Relaxed structures: P63/mmc InSe(0001) on I-42d AgAlSe2(101)

8 cells of InSe(0001) on 3 of AgAlSe2(101), with [1-100] along [11-1]; the film is strained by +2.5% and −3.3% in the plane and +0.3% along its normal. The learned potential PET-MAD placed the film on the substrate, for up to three pairs of terminations. DFT then relaxed up to 6 Å on each side of the interface, with the rest of the substrate held and the rest of the film rigid, and the same atoms of each slab alone.

The interface (24 Ag, 24 Al, 48 In and 96 Se atoms), relaxed in r2SCAN+rVV10:
192
Lattice="-2.9881 6.2045 0 -14.9403 -6.2045 0 0 0 60.48" pbc="T T F"
Se -16.347 0.529 7.913
Se -10.371 0.529 7.913
Se -4.395 0.529 7.913
Se -13.283 -1.838 8.736
Se -7.307 -1.838 8.736
Se -4.319 4.367 8.736
Al -12.325 -3.951 9.021
Al -9.337 2.254 9.021
Al -3.361 2.254 9.021
Al -11.924 -0.061 9.573
Al -5.948 -0.061 9.573
Al -2.96 6.144 9.573
Se -13.302 1.885 10.16
Se -7.326 1.885 10.16
Se -1.349 1.885 10.16
Ag -14.767 -2.226 10.865
Ag -8.791 -2.226 10.865
Ag -5.803 3.979 10.865
Se -16.661 -0.514 11.592
Se -10.685 -0.514 11.592
Se -4.709 -0.514 11.592
Ag -11.941 -4.8 12.179
Ag -8.952 1.404 12.179
Ag -2.976 1.404 12.179
Se -13.446 -2.797 13.082
Se -7.47 -2.797 13.082
Se -4.482 3.408 13.082
Al -11.952 -0.991 13.546
Al -5.976 -0.991 13.546
Al -2.988 5.214 13.546
Se -13.228 0.92 14.201
Se -7.252 0.92 14.201
Se -1.276 0.92 14.201
Al -14.94 -3.373 14.856
Al -8.964 -3.373 14.856
Al -5.976 2.831 14.856
Se -16.434 -1.567 15.319
Se -10.458 -1.567 15.319
Se -4.482 -1.567 15.319
Ag -14.94 0.448 16.165
Ag -8.964 0.448 16.165
Ag -2.988 0.448 16.165
Se -13.664 -3.845 16.82
Se -10.676 2.359 16.82
Se -4.7 2.359 16.82
Ag -11.952 -1.934 17.474
Ag -5.976 -1.934 17.474
Ag -2.988 4.27 17.474
Se -13.446 0.081 18.32
Se -7.47 0.082 18.32
Se -1.494 0.081 18.32
Al -14.94 -4.317 18.784
Al -11.952 1.887 18.784
Al -5.976 1.887 18.784
Se -16.216 -2.406 19.438
Se -10.24 -2.406 19.438
Se -7.252 3.798 19.438
Al -14.94 -0.495 20.093
Al -8.964 -0.495 20.093
Al -2.988 -0.495 20.093
Se -13.446 -4.894 20.557
Se -10.458 1.311 20.557
Se -4.482 1.311 20.557
Ag -11.952 -2.878 21.402
Ag -8.964 3.326 21.402
Ag -2.988 3.326 21.402
Se -13.664 -0.967 22.057
Se -7.688 -0.967 22.057
Se -4.7 5.237 22.057
Ag -14.909 -5.308 22.727
Ag -11.936 0.924 22.742
Ag -5.976 0.92 22.705
Se -1.464 2.937 23.532
Se -7.443 2.968 23.512
Se -10.453 -3.249 23.559
Al -14.915 -1.478 24.031
Al -8.947 -1.464 24.031
Al -5.964 4.749 24.023
Se -4.24 0.483 24.626
Se -16.183 0.456 24.672
Se -10.155 0.51 24.653
Al -2.941 2.384 25.338
Al -11.872 -3.867 25.399
Al -8.842 2.42 25.364
Se -13.329 -1.954 25.786
Se -7.378 -1.939 25.786
Se -4.397 4.259 25.769
Ag -12.179 0.474 26.195
Ag -6.256 0.463 26.215
Ag -0.313 0.471 26.225
Ag -15.122 -2.977 27.19
Ag -8.985 -3.05 27.377
Se -7.957 1.918 27.448
Se -11.027 -4.506 27.479
Se -2.171 1.77 27.462
Ag -5.649 2.97 27.593
Se -5.409 -1.535 30.218
Se -12.505 -0.747 30.216
Se -5.027 2.358 30.245
Se -12.925 -4.634 30.294
Se -9.092 -3.071 30.288
Se -16.201 -2.296 30.271
Se -1.644 -0.025 30.3
Se -8.787 0.732 30.378
In -11.473 -2.804 31.507
In -14.8 -0.476 31.545
In -3.98 0.25 31.518
In -7.364 2.616 31.526
In -15.211 -4.375 31.576
In -7.667 -1.292 31.604
In -11.112 1.026 31.575
In -3.575 4.146 31.564
In -15.189 -4.365 34.346
In -11.447 -2.815 34.317
In -14.805 -0.486 34.333
In -3.983 0.289 34.325
In -11.085 1.061 34.348
In -7.338 2.617 34.324
In -3.599 4.157 34.345
In -7.705 -1.272 34.362
Se -12.867 -4.633 35.61
Se -9.132 -3.082 35.61
Se -16.228 -2.306 35.61
Se -5.397 -1.53 35.61
Se -12.493 -0.755 35.61
Se -1.662 0.021 35.61
Se -8.758 0.796 35.61
Se -5.023 2.347 35.61
Se -15.169 -4.366 38.746
Se -11.434 -2.815 38.746
Se -7.699 -1.264 38.746
Se -14.795 -0.488 38.746
Se -3.963 0.288 38.746
Se -11.06 1.063 38.746
Se -7.325 2.614 38.746
Se -3.59 4.165 38.746
In -12.85 -4.631 40.022
In -9.115 -3.08 40.022
In -16.212 -2.304 40.022
In -5.38 -1.529 40.022
In -12.477 -0.753 40.022
In -1.645 0.023 40.022
In -8.742 0.798 40.022
In -5.006 2.349 40.022
In -12.849 -4.632 42.814
In -9.114 -3.081 42.814
In -16.211 -2.305 42.814
In -5.379 -1.53 42.814
In -12.476 -0.754 42.814
In -1.644 0.021 42.814
In -8.741 0.797 42.814
In -5.006 2.348 42.814
Se -15.167 -4.367 44.088
Se -11.432 -2.816 44.088
Se -7.697 -1.265 44.088
Se -14.794 -0.489 44.088
Se -3.962 0.286 44.088
Se -11.059 1.062 44.088
Se -7.324 2.613 44.088
Se -3.589 4.164 44.088
Se -12.866 -4.635 47.224
Se -9.131 -3.084 47.224
Se -16.228 -2.309 47.224
Se -5.396 -1.533 47.224
Se -12.493 -0.757 47.224
Se -1.661 0.018 47.224
Se -8.758 0.794 47.224
Se -5.023 2.345 47.224
In -15.184 -4.37 48.498
In -11.449 -2.819 48.498
In -7.714 -1.268 48.498
In -14.811 -0.492 48.498
In -3.979 0.284 48.498
In -11.076 1.059 48.498
In -7.34 2.61 48.498
In -3.605 4.162 48.498
In -15.197 -4.372 51.294
In -11.462 -2.821 51.294
In -7.727 -1.269 51.294
In -14.824 -0.494 51.294
In -3.992 0.282 51.294
In -11.089 1.057 51.294
In -7.354 2.609 51.294
In -3.619 4.16 51.294
Se -12.879 -4.635 52.571
Se -9.144 -3.084 52.571
Se -16.241 -2.309 52.571
Se -5.409 -1.533 52.571
Se -12.506 -0.757 52.571
Se -1.674 0.018 52.571
Se -8.771 0.794 52.571
Se -5.036 2.345 52.571

The strained slab of P63/mmc InSe(0001) alone (48 In and 48 Se atoms), relaxed in r2SCAN+rVV10:
96
Lattice="-2.9881 6.2045 0 -14.9403 -6.2045 0 0 0 35.84" pbc="T T F"
Se -12.867 -4.627 6.77
Se -9.131 -3.075 6.769
Se -16.227 -2.302 6.769
Se -5.395 -1.527 6.768
Se -12.493 -0.748 6.77
Se -1.663 0.024 6.769
Se -8.758 0.799 6.769
Se -5.024 2.353 6.77
In -15.185 -4.365 8.046
In -11.45 -2.811 8.046
In -7.71 -1.26 8.045
In -14.811 -0.484 8.047
In -3.981 0.29 8.045
In -11.075 1.067 8.046
In -7.343 2.616 8.046
In -3.604 4.168 8.047
In -15.182 -4.359 10.838
In -11.448 -2.808 10.837
In -7.713 -1.257 10.838
In -14.809 -0.482 10.838
In -3.977 0.294 10.838
In -11.074 1.069 10.838
In -7.339 2.62 10.838
In -3.603 4.172 10.838
Se -12.865 -4.625 12.111
Se -9.13 -3.073 12.111
Se -16.227 -2.298 12.111
Se -5.395 -1.522 12.111
Se -12.492 -0.747 12.111
Se -1.66 0.029 12.111
Se -8.757 0.804 12.111
Se -5.022 2.356 12.111
Se -15.167 -4.358 15.248
Se -11.432 -2.807 15.248
Se -7.697 -1.255 15.248
Se -14.794 -0.48 15.248
Se -3.962 0.296 15.248
Se -11.059 1.071 15.248
Se -7.324 2.622 15.248
Se -3.588 4.174 15.248
In -12.849 -4.623 16.524
In -9.114 -3.071 16.524
In -16.21 -2.296 16.524
In -5.379 -1.52 16.524
In -12.475 -0.745 16.524
In -1.644 0.031 16.524
In -8.74 0.806 16.524
In -5.005 2.357 16.524
In -12.848 -4.624 19.315
In -9.113 -3.073 19.315
In -16.209 -2.297 19.315
In -5.378 -1.522 19.315
In -12.474 -0.746 19.315
In -1.643 0.03 19.315
In -8.739 0.805 19.315
In -5.004 2.356 19.315
Se -15.166 -4.359 20.59
Se -11.431 -2.808 20.59
Se -7.696 -1.256 20.59
Se -14.793 -0.481 20.59
Se -3.961 0.295 20.59
Se -11.057 1.07 20.59
Se -7.322 2.622 20.59
Se -3.587 4.173 20.59
Se -12.865 -4.627 23.726
Se -9.13 -3.076 23.726
Se -16.226 -2.3 23.726
Se -5.395 -1.525 23.726
Se -12.491 -0.749 23.726
Se -1.66 0.026 23.726
Se -8.756 0.802 23.726
Se -5.021 2.353 23.726
In -15.183 -4.361 25
In -11.448 -2.81 25
In -7.713 -1.259 25
In -14.809 -0.484 25
In -3.978 0.292 25
In -11.074 1.068 25
In -7.339 2.619 25
In -3.604 4.17 25
In -15.196 -4.363 27.795
In -11.461 -2.812 27.795
In -7.726 -1.261 27.795
In -14.822 -0.485 27.795
In -3.991 0.29 27.795
In -11.087 1.066 27.795
In -7.352 2.617 27.795
In -3.617 4.168 27.795
Se -12.878 -4.627 29.072
Se -9.143 -3.076 29.072
Se -16.239 -2.3 29.072
Se -5.408 -1.525 29.072
Se -12.504 -0.749 29.072
Se -1.673 0.026 29.072
Se -8.769 0.802 29.072
Se -5.034 2.353 29.072

The interface (24 Ag, 24 Al, 48 In and 96 Se atoms), relaxed in r2SCAN+rVV10:
192
Lattice="-2.9881 6.2045 0 -14.9403 -6.2045 0 0 0 60.48" pbc="T T F"
Se -11.072 -3.287 7.807
Se -8.084 2.917 7.807
Se -2.108 2.917 7.807
Ag -15.181 -4.767 8.403
Ag -12.193 1.438 8.403
Ag -6.217 1.438 8.403
Ag -15.274 -2.007 9.18
Ag -9.298 -2.007 9.18
Ag -6.31 4.197 9.18
Se -16.297 0.427 9.667
Se -10.321 0.427 9.667
Se -4.345 0.427 9.667
Al -11.871 -3.825 9.951
Al -8.883 2.38 9.951
Al -2.907 2.38 9.951
Se -13.204 -1.959 10.73
Se -7.228 -1.959 10.73
Se -4.24 4.245 10.73
Al -11.952 -0.018 11.374
Al -5.976 -0.018 11.374
Al -2.987 6.187 11.374
Se -13.454 1.778 11.83
Se -7.478 1.777 11.83
Se -1.502 1.778 11.83
Ag -14.94 -2.43 12.675
Ag -8.964 -2.43 12.675
Ag -5.976 3.775 12.675
Se -16.652 -0.519 13.33
Se -10.676 -0.519 13.33
Se -4.7 -0.519 13.33
Ag -11.952 -4.812 13.984
Ag -8.964 1.392 13.984
Ag -2.988 1.392 13.984
Se -13.446 -2.797 14.83
Se -7.47 -2.797 14.83
Se -4.482 3.408 14.83
Al -11.952 -0.991 15.294
Al -5.976 -0.991 15.294
Al -2.988 5.214 15.294
Se -13.228 0.92 15.948
Se -7.252 0.92 15.948
Se -1.276 0.92 15.948
Al -14.94 -3.373 16.603
Al -8.964 -3.373 16.603
Al -5.976 2.831 16.603
Se -16.434 -1.567 17.067
Se -10.458 -1.567 17.067
Se -4.482 -1.567 17.067
Ag -14.94 0.448 17.913
Ag -8.964 0.448 17.913
Ag -2.988 0.448 17.913
Se -13.664 -3.845 18.567
Se -10.676 2.359 18.567
Se -4.7 2.359 18.567
Ag -11.952 -1.934 19.222
Ag -5.976 -1.934 19.222
Ag -2.988 4.27 19.222
Se -13.446 0.081 20.067
Se -7.47 0.082 20.067
Se -1.494 0.081 20.067
Al -14.94 -4.317 20.531
Al -11.952 1.887 20.531
Al -5.976 1.887 20.531
Se -16.216 -2.406 21.186
Se -10.24 -2.406 21.186
Se -7.252 3.798 21.186
Al -14.94 -0.495 21.841
Al -8.964 -0.495 21.841
Al -2.988 -0.495 21.841
Se -13.446 -4.894 22.304
Se -10.458 1.311 22.304
Se -4.482 1.311 22.304
Ag -11.949 -2.895 23.223
Ag -8.943 3.301 23.234
Ag -2.978 3.31 23.236
Se -13.67 -0.961 23.789
Se -7.678 -0.959 23.79
Se -4.704 5.254 23.795
Ag -11.715 0.681 24.532
Ag -5.751 0.723 24.543
Ag -14.7 -5.502 24.551
Se -16.247 -3.407 25.214
Se -10.277 -3.43 25.181
Se -7.293 2.809 25.241
Al -8.935 -1.475 25.773
Al -14.904 -1.442 25.795
Al -5.945 4.779 25.802
Al -12.295 -3.777 26.308
Al -9.32 2.403 26.341
Al -3.328 2.45 26.335
Se -16.23 0.324 26.704
Se -10.268 0.288 26.677
Se -4.294 0.344 26.695
Se -7.386 -2.081 27.428
Se -13.277 -2.006 27.387
Se -4.297 4.245 27.388
Se -9.946 -2.283 30.338
Se -2.464 0.808 30.347
Se -13.666 -3.879 30.408
Se -17.011 -1.533 30.367
Se -6.177 -0.733 30.416
Se -13.303 0.049 30.372
Se -9.556 1.592 30.362
Se -5.85 3.11 30.397
In -12.253 -2.024 31.634
In -8.523 -0.476 31.634
In -11.882 1.869 31.629
In -4.405 4.941 31.62
In -15.989 -3.598 31.652
In -15.608 0.274 31.668
In -4.762 1.075 31.669
In -8.15 3.389 31.676
In -15.991 -3.581 34.442
In -12.254 -2.028 34.43
In -8.523 -0.479 34.432
In -15.616 0.294 34.447
In -4.779 1.075 34.449
In -11.88 1.853 34.43
In -4.411 4.952 34.426
In -8.148 3.398 34.45
Se -13.673 -3.845 35.712
Se -9.938 -2.294 35.712
Se -17.034 -1.519 35.712
Se -6.202 -0.743 35.712
Se -13.299 0.033 35.712
Se -2.467 0.808 35.712
Se -9.564 1.584 35.712
Se -5.829 3.135 35.712
Se -15.975 -3.578 38.848
Se -12.239 -2.027 38.848
Se -8.504 -0.476 38.848
Se -15.601 0.299 38.848
Se -4.769 1.075 38.848
Se -11.866 1.851 38.848
Se -8.131 3.402 38.848
Se -4.396 4.953 38.848
In -13.656 -3.843 40.125
In -9.921 -2.292 40.125
In -17.018 -1.517 40.125
In -6.186 -0.741 40.125
In -13.283 0.035 40.125
In -2.451 0.81 40.125
In -9.547 1.586 40.125
In -5.812 3.137 40.125
In -13.655 -3.845 42.916
In -9.92 -2.293 42.916
In -17.017 -1.518 42.916
In -6.185 -0.742 42.916
In -13.282 0.033 42.916
In -2.45 0.809 42.916
In -9.546 1.584 42.916
In -5.811 3.136 42.916
Se -15.973 -3.579 44.19
Se -12.238 -2.028 44.19
Se -8.503 -0.477 44.19
Se -15.6 0.298 44.19
Se -4.768 1.074 44.19
Se -11.865 1.849 44.19
Se -8.13 3.401 44.19
Se -4.395 4.952 44.19
Se -13.672 -3.848 47.327
Se -9.937 -2.297 47.327
Se -17.034 -1.521 47.327
Se -6.202 -0.746 47.327
Se -13.299 0.03 47.327
Se -2.467 0.805 47.327
Se -9.563 1.581 47.327
Se -5.828 3.132 47.327
In -15.99 -3.582 48.601
In -12.255 -2.031 48.601
In -8.52 -0.48 48.601
In -15.617 0.296 48.601
In -4.785 1.071 48.601
In -11.882 1.847 48.601
In -8.146 3.398 48.601
In -4.411 4.949 48.601
In -16.003 -3.584 51.396
In -12.268 -2.033 51.396
In -8.533 -0.482 51.396
In -15.63 0.294 51.396
In -4.798 1.069 51.396
In -11.895 1.845 51.396
In -8.159 3.396 51.396
In -4.425 4.947 51.396
Se -13.685 -3.848 52.673
Se -9.95 -2.297 52.673
Se -17.047 -1.521 52.673
Se -6.215 -0.745 52.673
Se -13.312 0.03 52.673
Se -2.48 0.806 52.673
Se -9.576 1.581 52.673
Se -5.841 3.132 52.673
